Relaxed structures: Im-3m Ta(110) on I-42m Cu2CdGeSe4(001)

9 cells of Ta(110) on 2 of Cu2CdGeSe4(001), with [1-1-1] along [110]; the film is strained by +0.9% and −4.9% in the plane and +2.2% along its normal. The learned potential PET-MAD placed the film on the substrate, for up to three pairs of terminations. DFT then relaxed up to 6 Å on each side of the interface, with the rest of the substrate held and the rest of the film rigid, and the same atoms of each slab alone.

The interface (Cd8Cu16Ge8Se32Ta45), relaxed in r2SCAN+rVV10:
109
Lattice="5.754 5.754 0 -5.754 5.754 0 0 0 44.8" pbc="T T F"
Cu -2.875 5.766 6.84
Cu 2.879 5.766 6.84
Se -1.153 1.435 6.896
Se 1.166 4.33 6.893
Se -1.153 7.189 6.896
Se 1.166 10.084 6.893
Cd 2.874 2.876 8.348
Cd 2.874 8.63 8.348
Ge -0.001 5.752 8.421
Ge 5.753 5.752 8.421
Se -1.341 4.424 9.909
Se 4.413 4.424 9.909
Se -4.416 7.083 9.909
Se 1.338 7.083 9.909
Cu 0 2.877 11.159
Cu -2.877 5.754 11.159
Cu 2.877 5.754 11.159
Cu 0 8.631 11.159
Se -1.55 1.55 12.422
Se -4.204 4.204 12.422
Se 1.55 4.204 12.422
Se -1.55 7.304 12.422
Cd 0 0 13.918
Ge -2.877 2.877 13.918
Ge 2.877 2.877 13.918
Cd 0 5.754 13.918
Se 1.55 1.55 15.414
Se -1.55 4.204 15.414
Se 4.204 4.204 15.414
Se 1.55 7.304 15.414
Cu 0 2.877 16.677
Cu -2.877 5.754 16.677
Cu 2.877 5.754 16.677
Cu 0 8.631 16.677
Se -1.327 1.327 17.941
Se -4.427 4.427 17.941
Se 1.327 4.427 17.941
Se -1.327 7.081 17.941
Ge 0 0 19.437
Cd -2.877 2.877 19.437
Cd 2.877 2.877 19.437
Ge 0 5.754 19.437
Se 1.327 1.327 20.933
Se -1.327 4.427 20.933
Se 4.427 4.427 20.933
Se 1.327 7.081 20.933
Cu 2.973 5.814 22.14
Cu -0.064 8.565 22.192
Cu 0.132 2.943 22.337
Cu -3.003 5.549 22.397
Se 1.378 4.675 23.415
Se -1.515 1.569 23.451
Se -1.76 7.398 23.451
Se 1.12 9.97 23.749
Ge 1.834 2.551 24.216
Ge -2.184 3.848 24.254
Cd -0.408 0.712 25.801
Cd -0.649 7.621 25.856
Cu 1.036 9.771 26.221
Se 2.431 7.526 26.462
Cu 1.514 2.372 26.558
Se 3.407 4.192 26.592
Se -2.919 5.694 26.648
Se 0.165 4.7 26.69
Ta 3.73 6.406 28.448
Ta 0.626 7.064 28.43
Ta -3.322 3.329 28.529
Ta -4.685 5.891 28.509
Ta -0.64 9.591 28.49
Ta -0.206 2.621 28.575
Ta 1.819 4.437 28.623
Ta -2.571 7.724 28.551
Ta -1.387 5.199 28.653
Ta 1.492 2.278 30.931
Ta -1.72 2.92 30.927
Ta 3.45 4.195 30.914
Ta -3.005 5.485 30.937
Ta 5.308 6.133 30.888
Ta 2.126 6.763 30.856
Ta -1.034 7.382 30.922
Ta 0.844 9.325 30.895
Ta 0.233 4.837 30.97
Ta -0.106 2.597 33.297
Ta 1.812 4.515 33.297
Ta -1.384 5.154 33.297
Ta -4.581 5.794 33.297
Ta 3.73 6.433 33.297
Ta 0.534 7.072 33.297
Ta -2.663 7.712 33.297
Ta 2.452 8.991 33.297
Ta -0.745 9.63 33.297
Ta 1.493 2.279 35.699
Ta -1.704 2.919 35.699
Ta 3.411 4.197 35.699
Ta 0.214 4.837 35.699
Ta -2.983 5.476 35.699
Ta 5.329 6.115 35.699
Ta 2.132 6.755 35.699
Ta -1.065 7.394 35.699
Ta 0.853 9.312 35.699
Ta -0.105 2.602 37.961
Ta 1.813 4.52 37.961
Ta -1.384 5.16 37.961
Ta -4.58 5.799 37.961
Ta 3.731 6.438 37.961
Ta 0.534 7.078 37.961
Ta -2.662 7.717 37.961
Ta 2.452 8.996 37.961
Ta -0.744 9.635 37.961

The strained slab of Im-3m Ta(110) alone (Ta45), relaxed in r2SCAN+rVV10:
45
Lattice="5.754 5.754 0 -5.754 5.754 0 0 0 22.4" pbc="T T F"
Ta -0.171 2.576 6.524
Ta 1.748 4.493 6.524
Ta -1.449 5.133 6.524
Ta -4.646 5.773 6.524
Ta 3.665 6.412 6.524
Ta 0.469 7.051 6.524
Ta -2.728 7.69 6.524
Ta 2.386 8.97 6.524
Ta -0.81 9.608 6.524
Ta 1.428 2.256 8.83
Ta -1.769 2.896 8.83
Ta 3.346 4.174 8.83
Ta 0.15 4.813 8.83
Ta -3.048 5.453 8.83
Ta 5.264 6.092 8.83
Ta 2.067 6.731 8.83
Ta -1.129 7.37 8.83
Ta 0.788 9.289 8.83
Ta -0.17 2.576 11.2
Ta 1.748 4.494 11.2
Ta -1.449 5.133 11.2
Ta -4.646 5.773 11.2
Ta 3.666 6.412 11.2
Ta 0.469 7.051 11.2
Ta -2.728 7.691 11.2
Ta 2.387 8.97 11.2
Ta -0.81 9.609 11.2
Ta 1.428 2.258 13.602
Ta -1.768 2.898 13.602
Ta 3.346 4.177 13.602
Ta 0.15 4.816 13.602
Ta -3.047 5.455 13.602
Ta 5.264 6.095 13.602
Ta 2.068 6.734 13.602
Ta -1.129 7.373 13.602
Ta 0.789 9.291 13.602
Ta -0.169 2.581 15.864
Ta 1.749 4.499 15.864
Ta -1.448 5.139 15.864
Ta -4.645 5.778 15.864
Ta 3.667 6.417 15.864
Ta 0.47 7.057 15.864
Ta -2.727 7.696 15.864
Ta 2.388 8.975 15.864
Ta -0.809 9.614 15.864
